Relaxed structures: Pm-3n Nb3Ge(110) on Pm-3m CsCl(110)

2 cells of Nb3Ge(110) on 3 of CsCl(110), with [1-10] along [1-11]; the film is strained by −2.4% and −2.4% in the plane and +2.0% along its normal. The learned potential PET-MAD placed the film on the substrate, for up to three pairs of terminations. DFT then relaxed up to 6 Å on each side of the interface, with the rest of the substrate held and the rest of the film rigid, and the same atoms of each slab alone.

The interface (21 Cl, 21 Cs, 16 Ge and 48 Nb atoms), relaxed in r2SCAN+rVV10:
106
Lattice="4.0925 5.7877 0 -8.185 5.7877 0 0 0 48" pbc="T T F"
Cl -2.046 2.89 7.172
Cs -8.181 5.787 7.152
Cs -4.089 5.787 7.152
Cs 0.004 5.787 7.152
Cl -6.138 8.677 7.172
Cl -2.046 8.677 7.172
Cs -4.085 2.9 10.04
Cs 0.008 2.9 10.04
Cl -6.141 5.788 10.018
Cl -2.049 5.788 10.018
Cl 2.044 5.788 10.018
Cs -4.085 8.688 10.04
Cs 0 0 12.951
Cl -2.046 2.894 12.951
Cl 2.046 2.894 12.951
Cs -4.093 5.788 12.951
Cs 0 5.788 12.951
Cl -2.046 8.681 12.951
Cs -4.092 2.894 15.845
Cs 0 2.894 15.845
Cl -6.139 5.788 15.845
Cl -2.046 5.788 15.845
Cl 2.046 5.788 15.845
Cs -4.093 8.681 15.845
Cs 0 0 18.738
Cl -2.046 2.894 18.738
Cl 2.046 2.894 18.738
Cs -4.093 5.788 18.738
Cs 0 5.788 18.738
Cl -2.046 8.681 18.738
Cs -0.001 2.915 21.524
Cl -2.105 5.743 21.617
Cl -6.14 5.845 21.62
Cl 2.033 5.808 21.568
Cs -0.058 8.603 21.666
Cs -4.077 8.771 21.725
Cs -4.174 5.746 24.518
Cs 0.133 0.523 24.578
Cs -0.322 5.313 24.597
Cl -2.595 2.431 24.662
Cl 2.384 3.395 24.651
Cl -2.17 8.707 25.037
Nb -2.627 1.986 27.262
Nb 2.393 3.878 27.252
Nb -1.868 7.324 27.316
Nb -2.496 10.129 27.312
Nb -0.13 2.951 28.323
Nb -2.112 4.508 28.308
Nb -4.225 5.84 28.305
Nb -6.343 7.17 28.299
Nb 0.47 5.811 28.804
Nb 3.352 5.871 28.812
Nb -0.609 8.717 28.961
Nb -3.741 8.751 28.969
Ge -2.189 2.229 30.021
Ge 1.927 3.664 30.016
Ge -6.322 5.063 30.033
Ge -2.129 6.617 30.037
Nb 0.364 1.476 30.94
Nb -0.625 4.417 30.939
Nb -3.709 4.416 30.958
Nb -4.743 7.266 30.957
Nb 1.912 5.842 31.78
Nb -0.106 7.294 31.831
Nb -2.18 8.735 31.838
Nb -4.253 10.174 31.83
Nb -1.674 2.94 32.742
Nb 1.405 2.954 32.742
Nb -5.767 5.834 32.742
Nb -2.687 5.848 32.742
Ge -0.134 0.775 33.681
Ge -4.227 3.669 33.681
Ge -0.136 5.116 33.68
Ge -4.228 8.01 33.68
Nb 2.418 4.389 34.621
Nb -1.674 7.283 34.621
Nb 1.404 7.292 34.62
Nb -2.688 10.186 34.62
Nb -0.135 2.947 35.532
Nb -2.182 4.395 35.531
Nb -4.227 5.84 35.532
Nb -6.275 7.289 35.531
Nb 0.371 5.835 36.457
Nb 3.451 5.849 36.457
Nb -3.722 8.729 36.457
Nb -0.642 8.743 36.457
Ge -2.191 2.21 37.36
Ge 1.919 3.685 37.364
Ge -6.284 5.104 37.36
Ge -2.173 6.579 37.364
Nb 0.428 1.575 38.312
Nb -0.698 4.324 38.31
Nb -3.665 4.469 38.312
Nb -4.791 7.217 38.31
Nb 1.912 5.843 39.213
Nb -0.133 7.289 39.215
Nb -2.18 8.737 39.213
Nb -4.226 10.182 39.215
Nb -1.733 2.854 40.231
Nb 1.469 3.047 40.235
Nb -5.826 5.748 40.231
Nb -2.624 5.941 40.235
Ge -0.109 0.81 40.846
Ge -4.202 3.704 40.846
Ge -0.159 5.084 40.847
Ge -4.251 7.978 40.847

The strained slab of Pm-3n Nb3Ge(110) alone (16 Ge and 48 Nb atoms), relaxed in r2SCAN+rVV10:
64
Lattice="4.0925 5.7877 0 -8.185 5.7877 0 0 0 26.88" pbc="T T F"
Nb 2.277 4.238 6.693
Nb -1.816 7.132 6.693
Nb 1.51 7.496 6.692
Nb -2.583 10.39 6.692
Nb -0.151 2.971 7.616
Nb -2.196 4.419 7.617
Nb -4.243 5.865 7.616
Nb -6.289 7.313 7.617
Nb 0.371 5.88 8.254
Nb 3.42 5.852 8.254
Nb -0.673 8.745 8.254
Nb -3.721 8.774 8.254
Ge -2.208 2.234 9.381
Ge 1.904 3.709 9.381
Ge -6.3 5.128 9.381
Ge -2.188 6.603 9.381
Nb 0.36 1.525 10.295
Nb -3.732 4.419 10.295
Nb -0.662 4.42 10.294
Nb -4.755 7.313 10.294
Nb 1.895 5.866 11.164
Nb -0.151 7.312 11.163
Nb -2.197 8.759 11.164
Nb -4.243 10.206 11.163
Nb -1.69 2.965 12.088
Nb 1.389 2.978 12.088
Nb -5.783 5.859 12.088
Nb -2.703 5.872 12.088
Ge -0.15 0.8 13.027
Ge -4.243 3.694 13.027
Ge -0.152 5.141 13.026
Ge -4.244 8.035 13.026
Nb 2.402 4.414 13.968
Nb -1.69 7.308 13.968
Nb 1.388 7.317 13.966
Nb -2.704 10.211 13.966
Nb -0.151 2.971 14.878
Nb -2.198 4.42 14.878
Nb -4.243 5.865 14.878
Nb -6.291 7.313 14.878
Nb 0.355 5.86 15.803
Nb 3.435 5.874 15.803
Nb -3.737 8.754 15.803
Nb -0.657 8.768 15.803
Ge -2.207 2.235 16.706
Ge 1.904 3.709 16.71
Ge -6.3 5.128 16.706
Ge -2.189 6.603 16.71
Nb 0.412 1.6 17.658
Nb -0.714 4.348 17.656
Nb -3.68 4.493 17.658
Nb -4.807 7.242 17.656
Nb 1.896 5.868 18.56
Nb -0.149 7.313 18.561
Nb -2.196 8.761 18.56
Nb -4.242 10.207 18.561
Nb -1.749 2.879 19.577
Nb 1.453 3.072 19.581
Nb -5.842 5.773 19.577
Nb -2.64 5.966 19.581
Ge -0.125 0.835 20.192
Ge -4.217 3.728 20.192
Ge -0.174 5.108 20.194
Ge -4.267 8.002 20.194

The interface (21 Cl, 21 Cs, 16 Ge and 48 Nb atoms), relaxed in r2SCAN+rVV10:
106
Lattice="4.0925 5.7877 0 -8.185 5.7877 0 0 0 48" pbc="T T F"
Cl -2.046 2.89 6.716
Cs -8.181 5.787 6.695
Cs -4.089 5.787 6.695
Cs 0.004 5.787 6.695
Cl -6.138 8.677 6.716
Cl -2.046 8.677 6.716
Cs -4.085 2.9 9.583
Cs 0.008 2.9 9.583
Cl -6.141 5.788 9.562
Cl -2.049 5.788 9.562
Cl 2.044 5.788 9.562
Cs -4.085 8.688 9.583
Cs 0 0 12.494
Cl -2.046 2.894 12.494
Cl 2.046 2.894 12.494
Cs -4.093 5.788 12.494
Cs 0 5.788 12.494
Cl -2.046 8.681 12.494
Cs -4.092 2.894 15.388
Cs 0 2.894 15.388
Cl -6.139 5.788 15.388
Cl -2.046 5.788 15.388
Cl 2.046 5.788 15.388
Cs -4.093 8.681 15.388
Cs 0 0 18.282
Cl -2.046 2.894 18.282
Cl 2.046 2.894 18.282
Cs -4.093 5.788 18.282
Cs 0 5.788 18.282
Cl -2.046 8.681 18.282
Cs -0.019 2.878 21.021
Cl -2.041 5.86 21.038
Cs -4.114 2.979 21.097
Cl 2.134 5.692 21.169
Cl -6.127 5.832 21.527
Cs -4.018 8.634 21.611
Cl -2.093 3.027 23.681
Cs -0.023 5.742 23.811
Cs -0.009 0.682 24.395
Cl -2.237 8.013 24.738
Cs -4.289 5.199 24.847
Cl 1.991 3.419 25.424
Ge 0.616 7.167 26.973
Ge -3.431 10.144 27.096
Nb -1.831 8.108 27.465
Nb 2.205 5.133 27.607
Nb -5.405 8.052 27.704
Nb -0.981 4.982 27.791
Nb -3.557 3.562 28.639
Nb -1.528 2.12 28.691
Nb -5.553 5.106 28.733
Nb -7.684 6.467 28.723
Nb -3.033 6.495 29.323
Nb 1.044 3.632 29.427
Nb -0.032 6.433 29.508
Nb -4.091 9.278 29.508
Ge -1.527 8.64 30.422
Ge -1.54 4.299 30.504
Ge 2.557 5.722 30.473
Ge -5.617 7.218 30.503
Nb -0.002 2.124 31.406
Nb -4.072 5.052 31.39
Nb 1.018 7.924 31.41
Nb -3.064 10.822 31.383
Nb 0.521 5.028 32.303
Nb -1.526 6.472 32.26
Nb -3.56 7.926 32.278
Nb -5.626 9.357 32.271
Nb -2.032 3.581 33.209
Nb -6.124 6.474 33.209
Nb 3.074 6.461 33.209
Nb -1.019 9.355 33.209
Ge 0.52 2.849 34.147
Ge -3.573 5.743 34.147
Ge 0.521 7.189 34.148
Ge -3.571 10.083 34.148
Nb -1.019 5.016 35.088
Nb 2.06 5.025 35.087
Nb -5.111 7.91 35.088
Nb -2.033 7.919 35.087
Nb -1.525 2.127 35.981
Nb -3.573 3.573 35.981
Nb -5.617 5.021 35.981
Nb -7.665 6.467 35.981
Nb 1.034 3.578 36.916
Nb -3.059 6.472 36.916
Nb 0.027 6.494 36.942
Nb -4.066 9.388 36.942
Ge -1.528 4.294 37.796
Ge 2.56 5.735 37.78
Ge -5.621 7.188 37.796
Ge -1.532 8.629 37.78
Nb -0.034 2.069 38.739
Nb -4.126 4.963 38.739
Nb -3.026 2.174 38.892
Nb -7.119 5.068 38.892
Nb 0.519 4.998 39.635
Nb -1.544 6.461 39.633
Nb -3.574 7.892 39.635
Nb -5.637 9.355 39.633
Nb 3.033 6.414 40.528
Nb -1.06 9.307 40.528
Nb -1.916 3.746 40.605
Nb -6.008 6.64 40.605
Ge 0.478 2.79 41.296
Ge -3.615 5.684 41.296

The strained slab of Pm-3n Nb3Ge(110) alone (16 Ge and 48 Nb atoms), relaxed in r2SCAN+rVV10:
64
Lattice="4.0925 5.7877 0 -8.185 5.7877 0 0 0 28" pbc="T T F"
Ge 0.544 7.226 6.791
Ge -3.549 10.12 6.791
Nb 2.244 5.291 7.527
Nb -1.848 8.184 7.527
Nb -1.003 5.044 7.619
Nb -5.095 7.938 7.619
Nb -1.503 2.171 8.521
Nb -3.541 3.611 8.52
Nb -5.596 5.065 8.521
Nb -7.634 6.505 8.52
Nb 1.078 3.643 9.215
Nb -3.014 6.537 9.215
Nb 0.009 6.47 9.371
Nb -4.084 9.364 9.371
Ge -1.501 4.337 10.335
Ge 2.59 5.78 10.317
Ge -5.593 7.23 10.335
Ge -1.503 8.674 10.317
Nb -3.031 2.173 11.268
Nb 0.049 2.187 11.254
Nb -7.124 5.067 11.268
Nb -4.043 5.081 11.254
Nb 0.549 5.058 12.132
Nb -1.504 6.509 12.131
Nb -3.543 7.952 12.132
Nb -5.596 9.403 12.131
Nb -0.996 0.709 13.061
Nb -5.088 3.603 13.061
Nb -2.009 3.617 13.061
Nb -6.101 6.511 13.061
Ge 0.543 2.886 13.999
Ge -3.549 5.779 13.999
Ge 0.545 7.226 14
Ge -3.548 10.119 14
Nb -0.996 5.052 14.941
Nb 2.083 5.061 14.939
Nb -5.088 7.946 14.941
Nb -2.009 7.955 14.939
Nb -1.502 2.163 15.833
Nb -3.55 3.609 15.833
Nb -5.594 5.057 15.833
Nb -7.642 6.503 15.833
Nb 1.057 3.614 16.768
Nb -3.035 6.508 16.768
Nb 0.05 6.53 16.794
Nb -4.043 9.424 16.794
Ge -1.505 4.331 17.648
Ge 2.583 5.772 17.632
Ge -5.598 7.224 17.648
Ge -1.509 8.665 17.632
Nb -0.011 2.105 18.591
Nb -4.103 4.999 18.591
Nb -3.003 2.211 18.744
Nb -7.096 5.104 18.744
Nb 0.542 5.034 19.487
Nb -1.521 6.497 19.486
Nb -3.55 7.928 19.487
Nb -5.614 9.391 19.486
Nb 3.056 6.45 20.381
Nb -1.037 9.344 20.381
Nb -1.893 3.783 20.457
Nb -5.985 6.676 20.457
Ge 0.501 2.826 21.148
Ge -3.592 5.72 21.148

The interface (21 Cl, 21 Cs, 16 Ge and 48 Nb atoms), relaxed in r2SCAN+rVV10:
106
Lattice="4.0925 5.7877 0 -8.185 5.7877 0 0 0 48" pbc="T T F"
Cl -2.046 2.89 6.943
Cs -8.181 5.787 6.922
Cs -4.089 5.787 6.922
Cs 0.004 5.787 6.922
Cl -6.138 8.677 6.943
Cl -2.046 8.677 6.943
Cs -4.085 2.9 9.81
Cs 0.008 2.9 9.81
Cl -6.141 5.788 9.789
Cl -2.049 5.788 9.789
Cl 2.044 5.788 9.789
Cs -4.085 8.688 9.81
Cs 0 0 12.721
Cl -2.046 2.894 12.721
Cl 2.046 2.894 12.721
Cs -4.093 5.788 12.721
Cs 0 5.788 12.721
Cl -2.046 8.681 12.721
Cs -4.092 2.894 15.615
Cs 0 2.894 15.615
Cl -6.139 5.788 15.615
Cl -2.046 5.788 15.615
Cl 2.046 5.788 15.615
Cs -4.093 8.681 15.615
Cs 0 0 18.509
Cl -2.046 2.894 18.509
Cl 2.046 2.894 18.509
Cs -4.093 5.788 18.509
Cs 0 5.788 18.509
Cl -2.046 8.681 18.509
Cs 0.016 2.879 21.4
Cl -2.051 5.709 21.434
Cl -6.151 5.783 21.368
Cl 2.047 5.854 21.448
Cs -4.122 8.671 21.392
Cs -0.041 8.69 21.373
Cl -2.006 8.668 24.104
Cl 1.89 2.872 24.186
Cs 0.006 5.843 24.302
Cs -4.126 5.899 24.31
Cs -4.081 11.347 24.341
Cl -2.196 2.917 25.055
Ge -0.574 0.979 27.634
Nb -2.204 3.052 27.6
Ge -4.709 3.878 27.589
Ge -0.686 5.206 27.619
Ge -4.825 8.004 27.644
Nb 0.916 3.167 28.233
Nb -6.348 5.85 28.305
Nb -3.136 6.009 28.282
Nb 1.414 5.993 29.187
Nb -0.623 7.443 29.186
Nb -2.714 8.813 29.185
Nb -4.774 10.27 29.18
Nb -0.089 1.673 30.142
Nb -1.242 4.395 30.09
Nb -4.206 4.569 30.141
Nb -5.326 7.31 30.184
Ge -2.72 2.305 31.135
Ge 1.38 3.8 31.069
Ge -6.82 5.195 31.1
Ge -2.682 6.669 31.075
Nb -0.149 5.942 31.953
Nb 2.913 5.934 31.972
Nb -4.246 8.831 31.969
Nb -1.177 8.83 31.975
Nb -0.663 3.049 32.903
Nb -2.709 4.495 32.903
Nb -4.756 5.943 32.903
Nb -6.801 7.388 32.903
Nb 1.891 4.488 33.817
Nb -2.202 7.382 33.817
Nb 0.877 7.396 33.817
Nb -3.215 10.29 33.817
Ge -0.663 0.877 34.755
Ge -4.756 3.771 34.755
Ge -0.662 5.217 34.757
Ge -4.754 8.111 34.757
Nb -2.202 3.043 35.697
Nb 0.877 3.052 35.696
Nb -6.294 5.937 35.697
Nb -3.216 5.946 35.696
Nb 1.384 5.942 36.594
Nb -0.663 7.388 36.594
Nb -2.709 8.836 36.594
Nb -4.755 10.282 36.594
Nb -0.166 1.581 37.543
Nb -4.258 4.475 37.543
Nb -1.159 4.517 37.542
Nb -5.252 7.411 37.542
Ge -2.708 2.323 38.367
Ge 1.382 3.772 38.364
Ge -6.8 5.217 38.367
Ge -2.71 6.665 38.364
Nb 2.89 5.901 39.471
Nb -0.12 5.987 39.469
Nb -1.203 8.795 39.471
Nb -4.212 8.881 39.469
Nb -0.66 3.056 40.188
Nb -2.713 4.498 40.178
Nb -4.752 5.95 40.188
Nb -6.806 7.392 40.178
Nb 1.814 4.387 41.098
Nb -2.279 7.281 41.098
Nb 0.956 7.502 41.098
Nb -3.136 10.396 41.098

The strained slab of Pm-3n Nb3Ge(110) alone (16 Ge and 48 Nb atoms), relaxed in r2SCAN+rVV10:
64
Lattice="4.0925 5.7877 0 -8.185 5.7877 0 0 0 26.88" pbc="T T F"
Ge -0.594 0.973 6.707
Ge -4.687 3.866 6.707
Ge -0.737 5.112 6.707
Ge -4.829 8.006 6.707
Nb -2.264 2.953 7.316
Nb 0.933 3.132 7.315
Nb -6.356 5.846 7.316
Nb -3.16 6.026 7.315
Nb 1.38 5.936 8.26
Nb -0.665 7.383 8.26
Nb -2.712 8.83 8.26
Nb -4.758 10.277 8.26
Nb -0.098 1.675 9.247
Nb -1.234 4.41 9.248
Nb -4.19 4.569 9.247
Nb -5.326 7.304 9.248
Ge -2.722 2.305 10.18
Ge 1.391 3.78 10.18
Ge -6.815 5.198 10.18
Ge -2.702 6.674 10.18
Nb -0.147 5.946 11.07
Nb 2.908 5.926 11.069
Nb -4.24 8.84 11.07
Nb -1.184 8.82 11.069
Nb -0.667 3.044 12
Nb -2.712 4.489 12
Nb -4.759 5.938 12
Nb -6.804 7.383 12
Nb 1.888 4.483 12.914
Nb -2.205 7.376 12.914
Nb 0.875 7.39 12.914
Nb -3.218 10.284 12.914
Ge -0.666 0.871 13.852
Ge -4.759 3.765 13.852
Ge -0.665 5.211 13.853
Ge -4.757 8.105 13.853
Nb -2.205 3.038 14.794
Nb 0.874 3.047 14.792
Nb -6.297 5.932 14.794
Nb -3.219 5.941 14.792
Nb 1.381 5.937 15.691
Nb -0.666 7.382 15.691
Nb -2.712 8.831 15.691
Nb -4.758 10.276 15.691
Nb -0.169 1.575 16.639
Nb -4.261 4.469 16.639
Nb -1.162 4.512 16.639
Nb -5.255 7.405 16.639
Ge -2.711 2.317 17.463
Ge 1.379 3.766 17.461
Ge -6.803 5.211 17.463
Ge -2.713 6.66 17.461
Nb 2.887 5.895 18.568
Nb -0.123 5.982 18.566
Nb -1.206 8.789 18.568
Nb -4.215 8.876 18.566
Nb -0.663 3.051 19.284
Nb -2.716 4.493 19.274
Nb -4.755 5.944 19.284
Nb -6.809 7.386 19.274
Nb 1.811 4.381 20.195
Nb -2.281 7.275 20.195
Nb 0.953 7.496 20.195
Nb -3.139 10.39 20.195
